Relaxed structures: Al0.375Ga0.625Sb/In0.0625Ga0.9375Sb on GaSb(001)

Each layer is strained to the substrate's lattice, and an alloy is one quasirandom cell.

A superlattice of the two layers (Al9Ga37In2Sb48), relaxed in r2SCAN:
96
Lattice="8.6394 0 0 0 8.6394 0 0 0 36.941" pbc="T T T"
Ga 0 4.325 0.754
Ga 4.32 4.325 0.814
Al 0 8.631 0.761
Ga 4.32 8.633 0.76
Sb 2.146 4.325 2.309
Sb 6.493 4.325 2.309
Sb 2.169 8.63 2.303
Sb 6.47 8.63 2.303
Al 2.161 2.158 3.847
Al 6.478 2.158 3.847
Ga 2.162 6.476 3.841
Ga 6.477 6.476 3.841
Sb 0 2.156 5.388
Sb 4.32 2.168 5.394
Sb 0 6.483 5.371
Sb 4.32 6.47 5.379
Al 0 4.324 6.921
Ga 4.32 4.324 6.928
Al 0 8.635 6.928
Al 4.32 8.636 6.93
Sb 2.168 4.321 8.463
Sb 6.472 4.321 8.463
Sb 2.158 8.636 8.471
Sb 6.482 8.636 8.471
Ga 2.162 2.162 9.996
Ga 6.478 2.162 9.996
Ga 2.162 6.476 9.996
Ga 6.477 6.476 9.996
Sb 0 2.165 11.528
Sb 4.32 2.151 11.523
Sb 0 6.471 11.521
Sb 4.32 6.489 11.518
Ga 4.32 4.324 13.021
Ga 0 4.323 13.056
Al 0 8.632 13.07
Ga 4.32 8.635 13.063
Sb 2.183 4.321 14.563
Sb 6.456 4.321 14.563
Sb 2.171 8.631 14.611
Sb 6.468 8.631 14.611
Al 2.186 2.177 16.132
Al 6.453 2.177 16.132
Ga 2.186 6.454 16.119
Ga 6.453 6.454 16.119
Sb 0 2.252 17.619
Sb 0 6.394 17.6
Sb 4.32 2.163 17.719
Sb 4.32 6.475 17.696
Ga 0 4.329 19.232
Ga 4.32 4.326 19.248
In 0 8.636 19.231
Ga 4.32 8.633 19.243
Sb 2.157 4.325 20.778
Sb 6.482 4.325 20.778
Sb 2.244 8.638 20.857
Sb 6.396 8.638 20.857
Ga 2.176 2.181 22.34
Ga 6.464 2.181 22.34
Ga 2.175 6.462 22.344
Ga 6.464 6.462 22.344
Sb 0 2.161 23.857
Sb 4.32 2.175 23.881
Sb 0 6.481 23.861
Sb 4.32 6.468 23.883
Ga 0 0.002 25.398
Ga 4.32 0.002 25.401
Ga 0 4.32 25.395
Ga 4.32 4.321 25.398
Sb 2.16 0.002 26.937
Sb 6.479 0.002 26.937
Sb 2.173 4.321 26.914
Sb 6.466 4.321 26.914
Ga 2.179 2.177 28.454
Ga 6.46 2.177 28.454
Ga 2.179 6.466 28.454
Ga 6.46 6.466 28.454
Sb 0 2.245 29.937
Sb 0 6.398 29.939
Sb 4.32 2.158 30.017
Sb 4.32 6.483 30.019
Ga 4.32 4.32 31.549
In 0 0.003 31.563
Ga 4.32 0.002 31.564
Ga 0 4.32 31.551
Sb 2.164 4.318 33.084
Sb 6.475 4.318 33.084
Sb 2.249 0.003 33.181
Sb 6.391 0.003 33.181
Ga 2.182 2.187 34.659
Ga 6.458 2.187 34.659
Ga 2.183 6.453 34.65
Ga 6.457 6.453 34.65
Sb 0 2.167 36.164
Sb 4.32 2.187 36.213
Sb 0 6.47 36.151
Sb 4.32 6.452 36.202
